Relaxed structures from a DFT study of the hcp Ru(0001) / 4 atomic planes of bcc Ta(110) / CsCl-type NiAl(110) junction

They can include metastable forms and reference structures, such as a clean host or a free molecule. Learned potentials proposed many of the starting structures, and made any amorphous part.

One of the parted halves (75 Ru and 48 Ta atoms), relaxed in r2SCAN with the first 30 atoms held:
123
Lattice="7.0774 0 0 2.5697 13.107 0 0 0 42" pbc="T T F"
Ru 4.046 0.583 6.5
Ru 6.577 1.457 6.5
Ru 2.03 2.331 6.5
Ru 4.56 3.205 6.5
Ru 7.091 4.078 6.5
Ru 2.544 4.952 6.5
Ru 5.074 5.826 6.5
Ru 7.604 6.7 6.5
Ru 3.057 7.574 6.5
Ru 5.588 8.447 6.5
Ru 8.118 9.321 6.5
Ru 3.571 10.195 6.5
Ru 6.102 11.069 6.5
Ru 8.632 11.943 6.5
Ru 4.085 12.816 6.5
Ru 0 -0.001 8.645
Ru 2.53 0.873 8.645
Ru 5.061 1.747 8.645
Ru 0.514 2.621 8.645
Ru 3.044 3.494 8.645
Ru 5.575 4.368 8.645
Ru 1.028 5.242 8.645
Ru 3.558 6.116 8.645
Ru 6.089 6.99 8.645
Ru 1.542 7.863 8.645
Ru 4.072 8.737 8.645
Ru 6.603 9.611 8.645
Ru 2.056 10.485 8.645
Ru 4.586 11.359 8.645
Ru 7.117 12.232 8.645
Ru 4.03 0.581 10.784
Ru 6.563 1.455 10.784
Ru 2.02 2.331 10.785
Ru 4.556 3.208 10.787
Ru 7.092 4.085 10.787
Ru 2.547 4.959 10.788
Ru 5.079 5.832 10.789
Ru 7.61 6.703 10.792
Ru 3.061 7.574 10.796
Ru 5.588 8.446 10.798
Ru 8.115 9.318 10.796
Ru 3.565 10.192 10.794
Ru 6.091 11.067 10.792
Ru 8.618 11.941 10.789
Ru 4.069 12.814 10.786
Ru 2.499 0.865 12.905
Ru 5.032 1.739 12.899
Ru 7.569 2.618 12.898
Ru 3.033 3.498 12.905
Ru 5.576 4.375 12.919
Ru 1.038 5.247 12.936
Ru 3.573 6.117 12.948
Ru 4.078 8.734 12.949
Ru 6.599 9.612 12.937
Ru 9.119 10.489 12.925
Ru 4.563 11.364 12.918
Ru 7.087 12.236 12.916
Ru 9.615 13.103 12.913
Ru 6.105 6.988 12.955
Ru 1.554 7.859 12.955
Ru 6.535 1.456 15.048
Ru 2.006 2.319 15.014
Ru 4.552 3.187 15.014
Ru 7.099 4.056 15.048
Ru 3.992 0.595 15.088
Ru 2.569 4.927 15.09
Ru 5.111 5.804 15.118
Ru 7.647 6.688 15.129
Ru 3.099 7.575 15.123
Ru 5.62 8.463 15.1
Ru 8.131 9.347 15.07
Ru 3.558 10.23 15.056
Ru 6.065 11.108 15.069
Ru 8.581 11.975 15.093
Ru 4.028 12.839 15.105
Ta 5.203 0.521 17.382
Ta 0.69 1.615 17.366
Ta 3.242 2.702 17.356
Ta 5.791 3.788 17.358
Ta 1.275 4.873 17.369
Ta 3.845 5.963 17.38
Ta 6.419 7.053 17.383
Ta 1.917 8.144 17.378
Ta 4.498 9.238 17.37
Ta 7.088 10.332 17.371
Ta 2.604 11.432 17.381
Ta 5.193 12.533 17.388
Ta 2.917 1.066 19.72
Ta 5.491 2.151 19.72
Ta 0.989 3.235 19.719
Ta 3.564 4.319 19.718
Ta 6.134 5.41 19.716
Ta 1.63 6.504 19.717
Ta 4.203 7.603 19.713
Ta 6.777 8.7 19.71
Ta 2.273 9.794 19.709
Ta 4.844 10.888 19.71
Ta 7.418 11.984 19.715
Ta 2.913 13.081 19.716
Ta 5.169 0.507 22.04
Ta 0.667 1.601 22.041
Ta 3.244 2.691 22.043
Ta 5.821 3.782 22.042
Ta 1.32 4.875 22.042
Ta 3.894 5.967 22.04
Ta 6.467 7.061 22.036
Ta 1.96 8.152 22.035
Ta 4.531 9.245 22.032
Ta 7.101 10.338 22.034
Ta 2.594 11.429 22.034
Ta 5.165 12.523 22.037
Ta 2.922 1.054 24.277
Ta 5.498 2.142 24.277
Ta 0.994 3.243 24.277
Ta 3.57 4.33 24.279
Ta 6.141 5.426 24.276
Ta 1.639 6.515 24.277
Ta 4.21 7.607 24.274
Ta 6.782 8.701 24.272
Ta 2.275 9.787 24.272
Ta 4.846 10.882 24.271
Ta 7.42 11.973 24.275
Ta 2.917 13.066 24.273

One of the parted halves (40 Al and 40 Ni atoms), relaxed in r2SCAN with the first 32 atoms held:
80
Lattice="7.0774 0 0 2.5697 13.107 0 0 0 42" pbc="T T F"
Al 3.205 0.252 32.777
Ni 5.577 1.071 32.777
Al 0.872 1.89 32.777
Ni 3.245 2.709 32.777
Al 5.617 3.529 32.777
Ni 0.912 4.348 32.777
Al 3.284 5.167 32.777
Ni 5.656 5.986 32.777
Al 8.029 6.805 32.777
Ni 3.323 7.624 32.777
Al 5.696 8.444 32.777
Ni 8.068 9.263 32.777
Al 3.363 10.082 32.777
Ni 5.735 10.901 32.777
Al 8.108 11.72 32.777
Ni 3.402 12.54 32.777
Al 6.744 0.252 34.805
Ni 2.039 1.071 34.805
Al 4.411 1.89 34.805
Ni 6.783 2.709 34.805
Al 2.078 3.529 34.805
Ni 4.45 4.348 34.805
Al 6.823 5.167 34.805
Ni 2.118 5.986 34.805
Al 4.49 6.805 34.805
Ni 6.862 7.624 34.805
Al 2.157 8.444 34.805
Ni 4.529 9.263 34.805
Al 6.902 10.082 34.805
Ni 2.197 10.901 34.805
Al 4.569 11.72 34.805
Ni 6.941 12.54 34.805
Al 6.743 0.25 26.629
Al 4.411 1.889 26.629
Al 2.077 3.527 26.63
Al 6.822 5.166 26.629
Al 4.489 6.805 26.629
Al 2.156 8.442 26.629
Al 6.9 10.081 26.629
Al 4.568 11.719 26.629
Ni 2.039 1.07 26.805
Ni 6.783 2.708 26.804
Ni 4.45 4.347 26.804
Ni 2.116 5.985 26.805
Ni 6.861 7.623 26.804
Ni 4.528 9.262 26.805
Ni 2.195 10.9 26.805
Ni 6.941 12.538 26.805
Al 3.204 0.251 28.721
Al 0.872 1.889 28.721
Ni 3.244 2.708 28.75
Al 5.616 3.527 28.72
Ni 0.91 4.346 28.75
Al 3.283 5.166 28.72
Ni 5.655 5.985 28.75
Al 8.027 6.804 28.72
Ni 3.322 7.624 28.75
Al 5.695 8.443 28.721
Al 3.362 10.081 28.721
Al 8.107 11.719 28.721
Ni 5.577 1.07 28.75
Ni 8.067 9.261 28.75
Ni 5.735 10.9 28.751
Ni 3.402 12.539 28.75
Ni 2.038 1.07 30.749
Ni 6.783 2.709 30.748
Ni 4.45 4.347 30.748
Ni 2.117 5.985 30.748
Ni 6.862 7.624 30.748
Ni 4.529 9.262 30.749
Ni 2.196 10.901 30.749
Ni 6.941 12.539 30.749
Al 6.744 0.251 30.759
Al 4.411 1.889 30.759
Al 2.078 3.528 30.758
Al 6.822 5.166 30.758
Al 4.489 6.805 30.758
Al 2.156 8.443 30.758
Al 6.901 10.081 30.759
Al 4.569 11.72 30.759
